Computed properties of Cu2TeI6 (R-3)

This crystal was modelled from Li2TeI6 (R-3; itself a constructed crystal) by replacing Li by Cu.

How was it computed?
Structure relaxed by HSE06+D3 in the program VASP. Relaxed separately: r2SCAN+D3(BJ) (our DFT code) and the machine-learned potential PET-MAD-S 1.6+D3(BJ).

Computing times, on virtual CPUs of a shared AMD EPYC server
Method | k-points | One run
HSE06+D3 (VASP) | 2×2×2 | not given
r2SCAN+D3(BJ) (our DFT code) | 4×4×4 | 53 s on 1 CPU
mBJ (VASP) | 4×4×4 | not given
TASK (GPAW) | 4×4×4 | not given
HSE12s (VASP) | 2×2×2 | not given
PET-MAD-S 1.6+D3(BJ) | n/a | under 1 s on 1 CPU
One run is the wall time to compute the 9-atom cell from scratch, at fixed geometry with those k-points, plus any analysis of its bands, orbitals and charges, which differs between methods. Semilocal runs correct the energies, forces and stresses of HSE06+D3 (VASP) and HSE12s (VASP) for a coarse k-mesh, and a single run's time leaves them out.

An atom moved by 1.6 Å as the cell relaxed, so its bonds may not be those that it was built with. Spin-orbit coupling is left out of the properties listed below, though the crystal holds I and Te. The formation energy's elemental references include the I2 molecule. HSE06+D3 (VASP): In tests on layered crystals, this functional mostly had a layer's own lattice within 1%, but put the layers 2 to 3% too far apart. The HSE06+D3 k-mesh is coarse, which can put its gap about 0.05 eV off.

Where are the atoms?
The crystal is trigonal (R-3). Its primitive cell in POSCAR format:
Cu2TeI6
1.0
3.675 2.1218 7.1692
-3.675 2.1218 7.1692
0 -4.2435 7.1692
Cu Te I
2 1 6
Direct
0.5989 0.5989 0.5989
0.4011 0.4011 0.4011
0 0 0
0.5918 0.9241 0.24
0.4082 0.0759 0.76
0.9241 0.24 0.5918
0.0759 0.76 0.4082
0.24 0.5918 0.9241
0.76 0.4082 0.0759

What is known of its stability?
At 0 K, rVV10 in our DFT code finds no imaginary vibration at the zone centre.

What does the calculation predict?
Band gap (eV): HSE06+D3 gives 2.10, r2SCAN+D3(BJ) gives 1.23
Formation energy (eV/atom): r2SCAN+D3(BJ) gives −0.371, PET-MAD-S 1.6+D3(BJ) gives −0.371
Volume per atom (Å³): HSE06+D3 gives 37.27, r2SCAN+D3(BJ) gives 35.42, PET-MAD-S 1.6+D3(BJ) gives 34.68
Bulk modulus (GPa): HSE06+D3 gives 8, r2SCAN+D3(BJ) gives 16, PET-MAD-S 1.6+D3(BJ) gives 16

In HSE06+D3 the gap is nearly direct; the conduction edge is mainly Te p and I p.